Relaxed surfaces of BaTe8Sc8Sn2 (P2/m)

Miller indices refer to the conventional cell with roughly a = 7.2 Å, b = 4.2 Å, c = 18.4 Å, beta = 97.9°. A slab's termination, or an adsorbate's site, needn't be the most stable one. Unless it was free, the lattice is the bulk crystal's, which may come from another functional.

A (001) slab with Sc2Te4 beyond the crystal's formula (Ba2Sc18Sn4Te20), relaxed in r2SCAN:
44
Lattice="7.2369 0 0 0 8.4471 0 0 0 37.5772" pbc="T T F"
Sc 0.127 0 8.695
Te 4.851 0 9.62
Te 4.95 4.224 9.611
Te 1.344 2.167 9.678
Te 1.344 6.28 9.678
Sc 6.019 2.201 11.313
Sc 6.019 6.246 11.313
Sc 2.533 0 11.438
Sc 2.674 4.224 11.376
Sn 3.714 2.097 13.041
Te 0.137 4.224 13.034
Sn 3.714 6.351 13.041
Te 0.076 0 13.051
Sc 4.848 0 14.737
Sc 4.851 4.224 14.715
Sc 1.412 2.097 14.832
Sc 1.412 6.35 14.832
Te 6.107 2.117 16.344
Te 6.107 6.33 16.344
Te 2.538 4.224 16.446
Te 2.539 0 16.477
Ba 0 0 18.789
Ba 0 4.224 18.789
Te 4.698 0 21.1
Te 4.698 4.224 21.131
Te 1.13 2.117 21.233
Te 1.13 6.33 21.233
Sc 5.825 2.097 22.745
Sc 5.825 6.35 22.745
Sc 2.389 0 22.84
Sc 2.386 4.224 22.862
Te 7.161 0 24.526
Sn 3.523 2.097 24.536
Te 7.1 4.224 24.543
Sn 3.523 6.351 24.536
Sc 4.704 0 26.139
Sc 4.563 4.224 26.201
Sc 1.218 2.201 26.264
Sc 1.218 6.246 26.264
Te 5.893 2.167 27.899
Te 5.893 6.28 27.899
Te 2.386 0 27.957
Te 2.287 4.224 27.966
Sc 7.11 0 28.882

A (001) slab with Te2 beyond the crystal's formula (BaSc8Sn2Te10), relaxed in r2SCAN:
21
Lattice="4.2236 0 0 0 7.2369 0 0 0 34.0493" pbc="T T F"
Te 2.112 1.286 7.929
Te 0 4.908 7.897
Sc 0 2.486 9.424
Sc 2.112 6.075 9.393
Sn 2.112 3.689 11.248
Te 0 0.078 11.293
Sc 2.112 1.358 13.035
Sc 0 4.848 12.967
Te 2.112 6.067 14.588
Te 0 2.506 14.666
Ba 0 0 17.025
Te 0 4.731 19.384
Te 2.112 1.17 19.462
Sc 2.112 5.879 21.014
Sc 0 2.389 21.083
Sn 2.112 3.548 22.801
Te 0 7.159 22.756
Sc 0 4.751 24.625
Sc 2.112 1.162 24.656
Te 2.112 5.95 26.12
Te 0 2.328 26.153

A (001) slab with Sc8Sn2Te8 beyond the crystal's formula (BaSc16Sn4Te16), relaxed in r2SCAN:
37
Lattice="4.2236 0 0 0 7.2369 0 0 0 47.6458" pbc="T T F"
Te 0 0.102 7.836
Te 2.112 3.711 7.954
Sc 2.112 1.236 9.329
Sc 0 4.967 9.418
Te 0 2.518 11.3
Sn 2.112 6.144 11.257
Sc 0 0.047 12.841
Sc 2.112 3.834 12.878
Te 2.112 1.304 14.683
Te 0 4.927 14.682
Sc 2.112 6.056 16.439
Sc 0 2.554 16.459
Te 0 0.098 18.09
Sn 2.112 3.703 18.077
Sc 0 4.833 19.762
Sc 2.112 1.402 19.869
Te 2.112 6.102 21.383
Te 0 2.534 21.498
Ba 0 0 23.823
Te 0 4.703 26.148
Te 2.112 1.135 26.263
Sc 2.112 5.835 27.776
Sc 0 2.404 27.884
Sn 2.112 3.534 29.569
Te 0 7.139 29.556
Sc 2.112 1.181 31.207
Sc 0 4.683 31.187
Te 0 2.31 32.964
Te 2.112 5.933 32.963
Sc 2.112 3.403 34.768
Sc 0 7.19 34.805
Te 0 4.719 36.346
Sn 2.112 1.093 36.389
Sc 0 2.27 38.228
Sc 2.112 6.001 38.317
Te 2.112 3.526 39.692
Te 0 7.135 39.809
